Relaxed point defects in InAs (F-43m)

Each is one defect in a periodic cell, named by the atoms that it adds and removes. Nearby atoms may have rearranged, and its site needn't be the most stable one. Unless it was free, the lattice is the bulk crystal's, which may come from another functional.

One interstitial Zn atom (As64In64Zn, charge +1, atomic moments summing to 0.6 μB), relaxed in r2SCAN+rVV10:
129
Lattice="-12.165 0 12.165 0 12.165 12.165 -12.165 12.165 0" pbc="T T T"
In -0.032 0.019 0.035
In -3.041 3.038 0.004
In -6.05 6.042 0.033
In -9.118 9.117 0.103
In -3.041 0.001 3.041
In -6.079 3.038 3.042
In -0.004 3.038 3.041
In -3.042 6.076 3.042
In -9.12 6.075 3.058
In -12.174 9.129 3.055
In -6.078 9.118 3.056
In -9.133 12.174 3.054
As -4.561 4.559 4.562
As -7.603 7.602 4.567
As -10.645 10.644 4.565
As -13.687 13.685 4.561
In -6.047 0.021 6.05
In -3.042 3.038 6.079
In -9.118 3.05 6.077
In -0.031 6.04 6.052
In -12.164 6.083 6.084
In -6.082 6.078 6.082
In -15.193 9.129 6.074
In -9.125 9.124 6.086
In -3.056 9.117 6.078
In -12.168 12.165 6.081
In -6.085 12.163 6.085
In -9.131 15.191 6.075
As -7.604 4.563 7.604
As -10.645 7.602 7.603
As -4.567 7.602 7.604
As -13.684 10.644 7.604
As -7.603 10.644 7.604
As -16.725 13.69 7.607
As -10.646 13.681 7.603
As -13.695 16.72 7.612
In -9.124 0.088 9.123
In -12.171 3.05 9.13
In -6.078 3.051 9.118
In -15.191 6.076 9.128
In -9.124 6.085 9.124
In -3.058 6.074 9.12
In -18.144 9.118 9.13
In -12.163 9.124 9.124
In -6.086 9.123 9.125
In -0.102 9.116 9.118
In -15.195 12.174 9.116
In -9.124 12.162 9.124
In -3.053 12.173 9.133
In -12.174 15.191 9.118
In -6.076 15.191 9.13
In -9.125 18.14 9.125
As -10.644 4.563 10.645
As -13.681 7.602 10.646
As -7.603 7.602 10.646
As -10.645 10.644 10.645
As -4.565 10.643 10.645
As -13.686 13.684 10.649
As -7.603 13.681 10.646
As -16.729 16.724 10.649
As -16.703 10.664 10.665
As -19.751 13.702 10.662
As -10.665 16.699 10.665
As -13.71 19.748 10.664
In -9.13 3.051 12.171
In -12.167 6.079 12.167
In -6.084 6.082 12.165
In -15.192 9.118 12.171
In -9.124 9.123 12.163
In -3.056 9.128 12.174
In -18.241 12.171 12.174
In -12.163 12.163 12.163
In -6.081 12.165 12.168
In -15.206 15.206 12.165
In -9.119 15.19 12.173
In -12.171 18.241 12.172
As -13.687 4.56 13.687
As -16.723 7.612 13.69
As -10.645 7.602 13.682
As -13.685 10.647 13.686
As -7.604 10.644 13.684
As -19.75 10.663 13.711
As -22.806 13.689 13.688
As -16.724 13.689 13.691
As -10.649 13.683 13.687
As -4.561 13.685 13.687
As -19.765 16.724 13.685
As -13.689 16.724 13.689
As -7.613 16.72 13.694
As -10.663 19.748 13.711
As -16.728 19.762 13.686
As -13.694 22.803 13.693
In -9.128 6.075 15.191
In -12.171 9.117 15.194
In -6.075 9.129 15.193
In -15.207 12.163 15.207
In -9.116 12.172 15.196
In -18.25 15.207 15.208
In -12.165 15.206 15.206
In -15.207 18.248 15.207
As -13.689 7.61 16.725
As -16.727 10.647 16.728
As -10.664 10.663 16.705
As -19.765 13.684 16.728
As -13.69 13.689 16.724
As -7.606 13.688 16.726
As -22.801 16.72 16.718
As -16.726 16.725 16.726
As -10.648 16.724 16.729
As -19.751 19.749 16.705
As -13.685 19.763 16.728
As -16.72 22.803 16.719
In -9.131 9.116 18.149
In -12.174 12.171 18.241
In -15.208 15.207 18.249
In -18.244 18.242 18.244
As -16.702 19.749 19.75
As -13.71 10.663 19.75
As -16.727 13.684 19.766
As -10.662 13.702 19.751
As -19.75 16.699 19.75
As -13.684 16.725 19.766
As -22.808 19.759 19.772
As -19.772 22.791 19.774
Zn -21.285 21.304 21.289
As -13.686 13.687 22.807
As -16.719 16.72 22.8
As -19.769 19.76 22.808
As -22.803 22.789 22.804

One interstitial P atom (As27In27P, charge -3), relaxed in r2SCAN+rVV10:
55
Lattice="9.1237 0 -9.1237 0 9.1237 -9.1237 9.1237 9.1237 0" pbc="T T T"
As 13.731 13.705 -16.901
As 10.652 10.659 -16.719
As 16.729 16.726 -16.734
In 15.155 12.192 -15.146
In 12.274 15.123 -15.093
As 10.626 7.615 -13.684
As 13.687 10.408 -13.679
As 7.613 10.65 -13.689
P 13.674 13.576 -13.695
As 16.907 13.697 -13.725
As 13.684 16.929 -13.693
As 10.459 13.709 -13.644
In 15.087 15.115 -12.294
In 6.09 12.167 -12.159
In 12.213 12.196 -12.22
In 12.155 6.112 -12.147
In 9.096 9.11 -12.137
As 7.528 7.524 -10.726
As 10.656 10.635 -10.662
As 16.72 10.658 -10.653
As 10.637 4.574 -10.627
As 13.682 7.621 -10.619
As 4.57 10.648 -10.632
As 7.623 13.658 -10.625
As 10.639 16.726 -10.644
As 13.647 13.699 -10.475
In 9.126 0.015 -9.124
In 6.068 3.063 -9.1
In 3.026 6.077 -9.068
In 9.122 6.144 -9.128
In 6.121 9.106 -9.15
In 12.132 9.114 -9.095
In 9.127 12.119 -9.118
As 7.613 4.576 -7.621
As 4.563 7.615 -7.628
As 7.588 10.634 -7.585
As 13.68 10.655 -7.614
As 10.632 13.663 -7.616
As 10.706 7.536 -7.536
In 6.092 0.059 -6.1
In 3.045 3.053 -6.078
In 9.098 3.069 -6.074
In 0.059 6.082 -6.1
In 6.098 6.112 -6.096
In 3.036 9.075 -6.091
In 9.155 9.118 -6.106
As 4.568 4.584 -4.557
As 7.622 7.623 -4.567
As 10.642 10.655 -4.559
In 3.036 0.055 -3.028
In 0.032 3.065 -3.047
In 9.054 6.084 -3.026
In 6.09 9.073 -3.03
In 6.098 6.077 -0.064
In 3.062 3.064 -0.02

One interstitial P atom (As27In27P, charge -1), loosely relaxed in r2SCAN+rVV10:
55
Lattice="9.1237 0 -9.1237 0 9.1237 -9.1237 9.1237 9.1237 0" pbc="T T T"
As 16.716 16.668 -16.816
As 13.697 13.781 -16.638
As 9.717 10.135 -15.768
In 6.16 9.107 -15.244
In 15.222 12.183 -15.199
As 10.753 7.555 -13.711
As 7.65 10.661 -13.739
As 13.708 10.666 -13.672
As 16.75 13.71 -13.697
As 10.698 13.793 -13.659
As 13.732 16.803 -13.645
In 9.178 9.105 -12.269
In 9.127 3.052 -12.163
In 12.15 12.173 -12.174
In 15.205 15.195 -12.169
In 3.015 9.097 -12.091
In 6.052 11.941 -12.131
In 9.078 15.172 -12.142
As 7.574 7.681 -10.716
As 10.621 10.646 -10.676
As 16.72 10.658 -10.653
As 7.53 13.62 -10.696
As 10.579 16.654 -10.652
As 10.573 4.649 -10.648
As 13.672 7.584 -10.645
As 13.668 13.694 -10.648
As 4.462 10.632 -10.533
In 9.081 6.23 -9.164
In 9.16 0.081 -9.13
In 3.03 6.097 -9.105
In 6.038 9.095 -9.106
In 12.178 9.167 -9.149
In 9.101 12.188 -9.147
In 15.192 12.167 -9.131
In 6.075 15.168 -9.146
In 12.111 3.326 -9.046
P 2.457 10.142 -8.538
As 7.555 4.671 -7.689
As 4.601 7.525 -7.551
As 10.637 7.67 -7.607
As 7.578 10.65 -7.621
As 13.704 10.642 -7.592
As 10.643 13.657 -7.602
In 3.063 3.06 -6.06
In 9.108 3.368 -6.1
In 0.02 6.121 -6.104
In 3.105 9.213 -6.142
In 9.109 9.178 -6.065
In 6.074 6.042 -6.031
In 12.188 6.231 -6.037
As 7.609 7.596 -4.565
As 4.618 4.488 -4.495
As 10.664 10.646 -4.53
In 3.058 6.037 -3.054
In 6.083 9.091 -3.034

One interstitial P atom (As27In27P, charge +1), relaxed in r2SCAN+rVV10:
55
Lattice="9.1237 0 -9.1237 0 9.1237 -9.1237 9.1237 9.1237 0" pbc="T T T"
In 9.122 9.144 -18.219
As 10.659 10.642 -16.72
As 13.684 13.696 -16.734
As 16.714 16.725 -16.743
In 6.119 9.148 -15.21
In 12.147 9.134 -15.165
In 12.142 15.177 -15.208
In 18.234 15.21 -15.22
As 16.757 13.551 -13.821
As 10.63 7.577 -13.693
As 7.611 10.645 -13.669
As 13.687 10.635 -13.676
As 10.619 13.662 -13.714
As 13.653 16.663 -13.645
In 6.357 6.009 -12.249
In 9.161 9.135 -12.176
In 15.203 9.118 -12.16
In 12.125 12.149 -12.205
In 18.24 12.16 -12.156
In 9.123 15.174 -12.191
P 12.93 15.951 -11.403
As 10.636 4.552 -10.66
As 7.679 7.579 -10.663
As 13.673 7.598 -10.657
As 4.539 10.712 -10.667
As 13.622 13.718 -10.713
As 10.689 16.662 -10.686
As 10.654 10.637 -10.641
As 16.72 10.64 -10.64
As 7.597 13.698 -10.645
In 5.895 8.936 -9.304
In 9.02 12.066 -9.168
In 6.111 3.071 -9.103
In 12.15 3.072 -9.108
In 9.165 6.076 -9.104
In 15.189 6.088 -9.139
In 12.172 9.121 -9.127
In 2.958 6.01 -8.854
As 7.451 10.501 -7.754
As 7.617 4.583 -7.589
As 10.662 7.61 -7.598
As 13.696 10.642 -7.614
As 10.511 13.552 -7.575
As 4.538 7.576 -7.521
In 9.023 9.093 -6.183
In 6.035 12.066 -6.185
In 9.109 3.019 -6.098
In 12.179 12.16 -6.095
In 6.102 6.073 -6.039
As 10.515 10.681 -4.696
As 4.546 4.55 -4.568
As 7.609 7.608 -4.545
In 2.962 0.259 -3.127
In 6.099 3.073 -3.053
In 3.035 6.077 -3.046

One interstitial P atom (As27In27P, charge -2, atomic moments summing to 0.6 μB), relaxed in r2SCAN+rVV10:
55
Lattice="9.1237 0 -9.1237 0 9.1237 -9.1237 9.1237 9.1237 0" pbc="T T T"
In 12.188 12.196 -18.223
As 13.732 13.707 -16.798
As 10.657 10.648 -16.712
As 16.731 16.746 -16.727
In 15.164 12.09 -15.153
In 12.276 15.242 -15.086
As 10.613 7.578 -13.681
As 13.688 10.379 -13.682
As 7.633 10.676 -13.678
P 13.671 13.634 -13.7
As 16.81 13.698 -13.733
As 13.682 17.027 -13.689
As 10.557 13.709 -13.635
In 15.081 15.225 -12.302
In 9.114 3.077 -12.179
In 9.096 9.102 -12.152
In 12.209 12.091 -12.215
In 6.089 12.172 -12.157
In 12.152 6.089 -12.143
In 9.091 15.19 -12.135
As 7.548 7.538 -10.706
As 16.716 10.647 -10.66
As 10.636 4.553 -10.625
As 13.681 7.583 -10.605
As 10.64 10.612 -10.648
As 4.573 10.673 -10.609
As 7.613 13.667 -10.624
As 13.643 13.698 -10.577
As 10.639 16.744 -10.646
In 6.104 9.1 -9.151
In 9.126 0.023 -9.123
In 9.12 6.115 -9.128
In 12.15 9.111 -9.096
In 9.128 12.133 -9.119
In 15.191 12.196 -9.146
In 6.111 15.19 -9.139
In 12.138 15.188 -9.114
As 7.615 4.553 -7.621
As 4.565 7.578 -7.642
As 10.685 7.552 -7.561
As 7.603 10.611 -7.603
As 13.678 10.679 -7.636
As 10.641 13.67 -7.616
In 6.115 0.115 -6.118
In 3.048 3.055 -6.081
In 9.14 3.078 -6.063
In 6.101 6.09 -6.102
In 3.019 9.03 -6.108
In 9.154 9.112 -6.093
In 9.149 15.188 -6.113
As 4.568 4.579 -4.557
As 7.636 7.584 -4.57
As 10.62 10.681 -4.57
In 3.008 0.114 -3.005
In 6.109 9.027 -3.014

One interstitial P atom (As27In27P, atomic moments summing to 0.5 μB), loosely relaxed in r2SCAN+rVV10:
55
Lattice="9.1237 0 -9.1237 0 9.1237 -9.1237 9.1237 9.1237 0" pbc="T T T"
As 16.701 16.689 -16.774
As 13.69 13.751 -16.671
As 9.755 10.137 -15.842
In 6.139 9.148 -15.214
In 15.218 12.185 -15.207
As 10.699 7.556 -13.661
As 7.611 10.69 -13.679
As 13.691 10.665 -13.689
As 16.734 13.717 -13.699
As 10.705 13.77 -13.667
As 13.727 16.789 -13.663
In 9.124 3.062 -12.183
In 6.086 6.091 -12.163
In 9.151 9.142 -12.217
In 12.156 12.172 -12.163
In 3.039 9.132 -12.133
In 6.053 12.045 -12.124
As 10.579 4.628 -10.651
As 7.582 7.671 -10.688
As 10.635 10.656 -10.654
As 16.725 10.667 -10.66
As 7.559 13.656 -10.674
As 13.684 13.692 -10.653
As 10.631 16.646 -10.707
As 13.679 7.608 -10.642
As 4.514 10.652 -10.587
In 12.172 3.257 -9.139
In 3.034 6.083 -9.116
In 9.104 6.209 -9.15
In 6.057 9.128 -9.11
In 12.179 9.164 -9.131
In 9.109 12.191 -9.139
In 15.197 12.17 -9.125
P 2.319 10.138 -8.398
As 7.566 4.659 -7.682
As 4.624 7.517 -7.589
As 10.646 7.66 -7.602
As 7.59 10.659 -7.613
As 13.702 10.656 -7.591
As 10.644 13.675 -7.603
In 3.058 3.067 -6.068
In 0.02 6.115 -6.102
In 12.192 6.199 -6.06
In 3.149 9.051 -6.06
In 9.119 9.17 -6.074
In 9.037 3.345 -6.026
In 6.089 6.048 -6.036
As 7.606 7.613 -4.57
As 4.595 4.522 -4.513
As 10.658 10.658 -4.547
In 9.08 6.054 -3.053
In 3.065 6.051 -3.027
In 6.078 9.114 -3.043
In 9.097 9.062 -0.111
In 6.07 6.062 -0.021

One interstitial N atom (As27In27N, charge -3), loosely relaxed in r2SCAN+rVV10:
55
Lattice="9.1237 0 -9.1237 0 9.1237 -9.1237 9.1237 9.1237 0" pbc="T T T"
As 13.7 13.689 -16.903
As 10.646 10.647 -16.725
As 16.723 16.721 -16.723
In 14.955 12.415 -14.951
In 12.437 14.957 -14.945
As 10.631 7.616 -13.671
As 13.683 10.472 -13.68
As 7.63 10.632 -13.668
As 10.473 13.699 -13.675
N 13.687 13.673 -13.687
As 16.903 13.688 -13.697
As 13.689 16.921 -13.692
In 12.419 12.426 -12.412
In 14.942 14.956 -12.434
In 12.164 6.086 -12.16
In 6.091 12.159 -12.157
In 9.113 9.106 -12.052
As 7.473 7.472 -10.779
As 10.727 10.717 -10.731
As 10.649 16.722 -10.652
As 10.629 4.58 -10.627
As 13.67 7.618 -10.628
As 4.581 10.628 -10.622
As 16.724 10.649 -10.648
As 7.626 13.658 -10.621
As 13.677 13.697 -10.467
In 6.087 3.044 -9.082
In 3.029 6.09 -9.066
In 9.121 6.212 -9.126
In 6.198 9.104 -9.136
In 12.05 9.107 -9.114
In 9.121 12.04 -9.12
In 9.124 18.244 -9.125
As 7.62 4.581 -7.619
As 4.575 7.62 -7.616
As 13.665 10.63 -7.633
As 10.621 13.659 -7.628
As 10.765 7.477 -7.48
As 7.515 10.712 -7.513
In 9.135 9.105 -6.192
In 6.095 0.07 -6.095
In 9.087 3.046 -6.084
In 0.058 6.087 -6.093
In 6.084 6.086 -6.086
In 3.035 9.087 -6.085
In 12.158 12.158 -6.092
As 4.56 4.551 -4.563
As 7.614 7.618 -4.577
As 10.62 10.629 -4.582
In 3.035 0.063 -3.036
In 0.046 3.043 -3.036
In 9.067 6.089 -3.03
In 6.088 9.084 -3.033
In 6.095 6.087 -0.055
In 3.039 3.041 -0.041

One interstitial N atom (As27In27N, charge -1), loosely relaxed in r2SCAN+rVV10:
55
Lattice="9.1237 0 -9.1237 0 9.1237 -9.1237 9.1237 9.1237 0" pbc="T T T"
As 17.007 16.669 -16.929
As 10.743 10.696 -16.727
As 13.729 13.687 -16.741
In 6.424 9.148 -15.488
In 9.24 12.237 -15.195
In 15.263 12.226 -15.123
In 18.115 15.102 -15.078
As 13.958 16.794 -14.081
As 7.664 10.689 -13.754
As 10.616 7.572 -13.718
As 13.697 10.628 -13.671
As 10.739 13.752 -13.672
As 16.469 13.859 -13.466
In 18.148 12.243 -12.259
In 12.137 6.071 -12.179
In 9.02 9.044 -12.209
In 12.116 12.096 -12.151
In 9.14 15.176 -12.118
In 14.23 15.604 -11.767
N 12.271 16.595 -11.572
As 7.402 7.526 -10.752
As 10.599 4.556 -10.677
As 13.71 7.562 -10.669
As 10.567 10.545 -10.676
As 16.83 10.579 -10.667
As 4.561 10.675 -10.703
As 7.614 13.626 -10.651
As 10.83 16.362 -10.496
As 13.571 13.479 -10.45
In 0.317 9.142 -9.268
In 9.02 6.098 -9.216
In 6.02 9.099 -9.161
In 12.179 9.097 -9.167
In 6.203 2.956 -9.116
In 9.063 12.051 -9.119
In 6.13 15.198 -9.133
In 12.071 14.867 -8.771
As 10.601 7.575 -7.694
As 7.63 4.548 -7.595
As 4.518 7.524 -7.608
As 7.505 10.591 -7.58
As 13.743 10.579 -7.644
As 10.478 13.428 -7.376
In 12.201 6.148 -6.153
In 6.08 6.064 -6.081
In 3.068 9.1 -6.079
In 9.104 9.076 -6.136
In 12.203 12.012 -6.033
As 4.543 4.527 -4.579
As 7.628 7.551 -4.555
As 10.56 10.595 -4.558
In 3.369 0.158 -3.469
In 6.105 3.042 -3.065
In 6.113 9.105 -3.044
In 3.086 3.106 -0.052

One interstitial N atom (As27In27N, charge +1), loosely relaxed in r2SCAN+rVV10:
55
Lattice="9.1237 0 -9.1237 0 9.1237 -9.1237 9.1237 9.1237 0" pbc="T T T"
As 11.312 10.479 -16.88
As 13.758 13.731 -16.712
As 16.706 16.757 -16.661
As 10.51 13.62 -13.798
As 7.582 10.546 -13.697
As 13.675 10.685 -13.696
As 16.709 13.689 -13.678
As 13.59 16.674 -13.676
As 10.593 7.499 -13.592
In 12.068 12.192 -12.229
In 15.165 15.208 -12.171
In 9.104 9.095 -12.113
As 4.755 10.603 -10.791
As 16.58 10.729 -10.757
As 13.653 7.58 -10.65
As 10.63 10.643 -10.659
As 13.553 13.736 -10.701
As 10.652 4.462 -10.59
As 7.602 7.537 -10.635
As 7.643 13.731 -10.648
As 10.575 16.892 -10.545
In 3.392 12.242 -9.339
In 15.081 12.225 -9.189
In 9.148 6.048 -9.113
In 2.977 6.144 -9.123
In 15.252 6.146 -9.134
In 6.136 9.107 -9.118
In 12.146 9.127 -9.137
In 17.978 9.306 -9.087
In 9.135 12.181 -9.137
N 9.649 1.934 -7.918
As 7.492 4.604 -7.685
As 4.583 7.589 -7.617
As 10.632 7.6 -7.619
As 7.631 10.644 -7.619
As 13.669 10.641 -7.627
As 10.645 13.691 -7.603
In 8.849 2.991 -6.176
In 12.1 6.037 -6.104
In 6.066 6.081 -6.072
In 9.124 9.122 -6.087
In 15.093 9.092 -6.052
In 6.122 12.156 -6.102
In 12.167 12.159 -6.098
In 9.111 15.179 -6.091
In 3.126 8.888 -5.868
As 4.562 4.543 -4.569
As 7.594 7.604 -4.576
As 10.648 10.641 -4.577
In 6.207 3.095 -3.118
In 6.026 9.076 -3.072
In 9.135 12.164 -3.072
In 3.027 0.027 -3.024
In 3.033 5.985 -2.987
In 9.156 6.144 -3.037

One interstitial N atom (As27In27N, charge -2, atomic moments summing to 0.7 μB), loosely relaxed in r2SCAN+rVV10:
55
Lattice="9.1237 0 -9.1237 0 9.1237 -9.1237 9.1237 9.1237 0" pbc="T T T"
As 13.707 13.69 -16.842
As 10.652 10.643 -16.719
As 16.723 16.739 -16.725
In 14.98 12.313 -14.981
In 12.422 15.024 -14.959
As 10.62 7.59 -13.669
As 13.688 10.426 -13.683
As 7.641 10.652 -13.668
As 10.539 13.692 -13.665
N 13.687 13.678 -13.685
As 16.837 13.692 -13.707
As 13.686 16.954 -13.689
In 12.396 12.314 -12.386
In 14.953 15.024 -12.413
In 6.091 12.16 -12.156
In 9.116 9.11 -12.075
As 7.489 7.501 -10.761
As 16.719 10.643 -10.653
As 10.717 10.709 -10.721
As 10.625 4.579 -10.627
As 13.668 7.592 -10.62
As 4.579 10.65 -10.609
As 7.621 13.667 -10.629
As 10.65 16.738 -10.649
As 13.667 13.692 -10.527
In 9.126 0.01 -9.125
In 6.092 3.053 -9.104
In 12.158 3.052 -9.14
In 3.018 6.088 -9.091
In 9.122 6.21 -9.126
In 6.173 9.11 -9.132
In 12.074 9.112 -9.117
In 9.124 12.073 -9.124
As 7.623 4.58 -7.621
As 4.577 7.595 -7.625
As 13.668 10.648 -7.642
As 10.625 13.667 -7.622
As 10.75 7.506 -7.496
As 7.528 10.709 -7.53
In 9.13 9.111 -6.172
In 6.104 0.096 -6.102
In 9.111 3.055 -6.088
In 0.029 6.087 -6.108
In 6.082 6.071 -6.082
In 3.018 9.05 -6.102
In 12.155 12.157 -6.094
As 4.559 4.539 -4.565
As 7.628 7.59 -4.578
As 10.605 10.649 -4.581
In 3.022 0.095 -3.024
In 0.017 3.053 -3.036
In 3.043 6.07 -3.04
In 9.099 6.085 -3.018
In 6.108 9.045 -3.016
In 6.109 6.085 -0.03

One interstitial N atom (As27In27N, atomic moments summing to 0.6 μB), loosely relaxed in r2SCAN+rVV10:
55
Lattice="9.1237 0 -9.1237 0 9.1237 -9.1237 9.1237 9.1237 0" pbc="T T T"
As 11.274 10.365 -17.039
As 13.772 13.75 -16.706
As 16.699 16.74 -16.667
As 10.538 13.585 -13.816
As 7.584 10.555 -13.702
As 13.692 10.674 -13.667
As 16.726 13.695 -13.671
As 13.58 16.698 -13.661
As 10.63 7.552 -13.628
In 6.189 12.191 -12.24
In 12.097 12.186 -12.214
In 9.189 15.22 -12.188
In 15.164 15.211 -12.178
In 12.15 6.021 -12.115
In 9.11 9.097 -12.131
As 4.726 10.625 -10.763
As 16.584 10.712 -10.759
As 10.63 10.642 -10.653
As 7.644 13.711 -10.667
As 13.559 13.747 -10.685
As 10.661 4.485 -10.589
As 7.603 7.548 -10.642
As 13.67 7.585 -10.643
As 10.521 16.858 -10.568
In 3.355 12.244 -9.264
In 15.106 12.224 -9.196
In 9.127 6.04 -9.111
In 2.974 6.183 -9.123
In 6.117 9.102 -9.121
In 12.151 9.125 -9.129
In 17.965 9.311 -9.069
In 9.128 12.18 -9.126
N 9.575 1.893 -7.908
As 7.496 4.593 -7.661
As 4.594 7.588 -7.594
As 10.625 7.597 -7.617
As 7.616 10.644 -7.61
As 13.674 10.65 -7.626
As 10.646 13.702 -7.606
In 8.899 2.957 -6.206
In 3.047 3.051 -6.092
In 12.109 6.045 -6.098
In 0.001 6.076 -6.078
In 6.07 6.083 -6.081
In 9.117 9.121 -6.077
In 15.101 9.089 -6.055
In 6.109 12.159 -6.08
In 3.127 9.001 -5.934
As 4.564 4.557 -4.556
As 7.604 7.585 -4.569
As 10.649 10.647 -4.573
In 6.044 9.078 -3.077
In 3.002 0.029 -2.983
In 0.011 3.039 -3.048
In 6.143 6.128 -0.019

One interstitial Fe atom (As27FeIn27, charge +2, atomic moments summing to 3.6 μB), loosely relaxed in r2SCAN+rVV10:
55
Lattice="9.1237 0 -9.1237 0 9.1237 -9.1237 9.1237 9.1237 0" pbc="T T T"
As 10.673 10.659 -16.71
As 13.706 13.656 -16.749
As 16.727 16.704 -16.728
In 9.132 6.086 -15.198
As 10.645 7.589 -13.683
As 13.709 10.604 -13.711
As 7.618 10.66 -13.657
As 16.744 13.656 -13.707
As 13.667 16.678 -13.678
As 10.722 13.729 -13.612
In 6.204 6.086 -12.171
In 12.163 6.083 -12.162
In 9.128 9.103 -12.176
In 12.167 12.009 -12.167
Fe 12.181 15.263 -12.149
As 16.716 10.653 -10.669
As 13.619 13.71 -10.715
As 10.646 16.678 -10.67
As 10.648 4.56 -10.65
As 7.616 7.617 -10.62
As 13.685 7.589 -10.648
As 4.577 10.643 -10.627
As 10.622 10.604 -10.624
As 7.583 13.655 -10.628
In 9.083 0.074 -9.068
In 6.109 3.05 -9.094
In 9.136 6.072 -9.137
In 6.093 9.132 -9.113
In 12.179 9.103 -9.131
In 9.127 12.158 -9.126
In 3.035 6.091 -9.007
As 7.606 4.592 -7.597
As 4.584 7.617 -7.59
As 10.62 7.617 -7.622
As 7.606 10.649 -7.605
As 13.658 10.653 -7.613
As 10.625 13.66 -7.589
In 12.175 6.087 -6.21
In 6.136 0.073 -6.125
In 3.044 3.05 -6.066
In 9.118 3.061 -6.09
In 6.065 6.071 -6.067
In 3.03 9.102 -6.076
In 9.117 9.131 -6.092
In 6.083 12.157 -6.085
As 4.552 4.56 -4.554
As 7.586 7.616 -4.589
As 10.627 10.645 -4.579
In 3.042 0.091 -3.04
In 0.017 3.048 -3.036
In 6.063 3.047 -3.044
In 8.998 6.083 -3.04
In 6.079 9.104 -3.03
In 3.037 3.048 -0.017
In 6.077 6.086 -0.009

One interstitial Fe atom (As27FeIn27, charge +4, atomic moments summing to 3.7 μB), relaxed in r2SCAN+rVV10:
55
Lattice="9.1237 0 -9.1237 0 9.1237 -9.1237 9.1237 9.1237 0" pbc="T T T"
As 10.676 10.653 -16.705
As 13.698 13.664 -16.736
As 16.715 16.694 -16.716
In 9.129 6.102 -15.18
In 12.143 9.115 -15.174
In 15.196 12.178 -15.196
As 10.639 7.59 -13.667
As 13.698 10.618 -13.701
As 16.734 13.664 -13.7
As 7.603 10.654 -13.631
As 10.699 13.738 -13.612
As 13.629 16.678 -13.63
In 9.131 3.071 -12.154
In 6.223 6.107 -12.159
In 12.154 6.089 -12.154
In 9.131 9.115 -12.161
In 12.156 12.021 -12.151
Fe 12.155 15.222 -12.154
In 15.176 9.114 -12.146
As 16.705 10.65 -10.679
As 13.613 13.736 -10.698
As 10.679 16.678 -10.681
As 10.641 4.559 -10.642
As 7.613 7.633 -10.599
As 13.667 7.589 -10.642
As 10.608 10.617 -10.608
As 4.581 10.663 -10.603
As 7.575 13.664 -10.612
In 9.055 0.091 -9.051
In 6.119 3.027 -9.066
In 12.154 3.072 -9.129
In 9.137 6.086 -9.136
In 15.183 6.103 -9.129
In 12.165 9.113 -9.132
In 6.088 9.155 -9.094
In 9.114 12.179 -9.111
In 3.029 6.108 -8.964
As 7.592 4.611 -7.59
As 4.582 7.634 -7.569
As 10.602 7.63 -7.616
As 7.595 10.665 -7.591
As 13.632 10.651 -7.603
As 10.612 13.665 -7.575
In 12.164 6.108 -6.222
In 6.133 0.092 -6.129
In 9.073 3.03 -6.113
In 3.031 3.071 -6.054
In 9.1 9.152 -6.087
In 6.047 6.088 -6.047
As 7.571 7.631 -4.584
As 10.605 10.661 -4.58
As 4.542 4.56 -4.544
In 3.032 0.162 -3.029
In 6.054 3.073 -3.03
In 8.967 6.108 -3.026

One interstitial Fe atom (As27FeIn27, atomic moments summing to 2.1 μB), relaxed in r2SCAN+rVV10:
55
Lattice="9.1237 0 -9.1237 0 9.1237 -9.1237 9.1237 9.1237 0" pbc="T T T"
As 13.734 13.647 -16.779
As 10.666 10.666 -16.71
As 16.722 16.714 -16.718
In 12.238 15.142 -15.268
In 9.142 12.181 -15.199
In 15.212 18.236 -15.205
As 10.65 7.595 -13.693
As 7.613 10.638 -13.688
As 13.722 10.587 -13.722
As 16.778 13.644 -13.736
As 10.62 13.717 -13.607
As 13.64 16.764 -13.643
Fe 12.654 14.655 -12.644
In 9.114 9.1 -12.169
In 12.2 12.035 -12.191
In 6.097 12.166 -12.174
In 15.267 15.135 -12.236
As 10.653 4.562 -10.653
As 7.584 7.562 -10.676
As 16.712 10.666 -10.666
As 13.694 7.598 -10.648
As 4.58 10.649 -10.647
As 10.644 10.603 -10.645
As 7.614 13.679 -10.649
As 13.609 13.711 -10.608
As 10.602 16.795 -10.604
In 9.083 0.064 -9.079
In 6.086 3.054 -9.132
In 2.993 6.133 -9.102
In 9.132 6.092 -9.132
In 6.092 9.105 -9.146
In 12.172 9.104 -9.11
In 9.141 12.16 -9.138
As 7.615 4.564 -7.611
As 4.572 7.6 -7.611
As 10.673 7.565 -7.589
As 7.628 10.613 -7.63
As 13.693 10.636 -7.609
As 10.651 13.677 -7.611
In 3.061 3.045 -6.092
In 0.027 6.077 -6.1
In 6.093 6.082 -6.091
In 3.045 9.102 -6.096
In 9.149 9.109 -6.091
In 6.1 12.141 -6.101
As 4.574 4.56 -4.569
As 7.61 7.604 -4.574
As 10.649 10.652 -4.582
In 3.055 6.081 -3.05
In 3.012 0.049 -3.014
In 0.024 3.039 -3.05
In 9.102 6.135 -2.996
In 6.098 9.104 -3.043
In 3.05 3.039 -0.022
In 6.103 6.082 -0.023
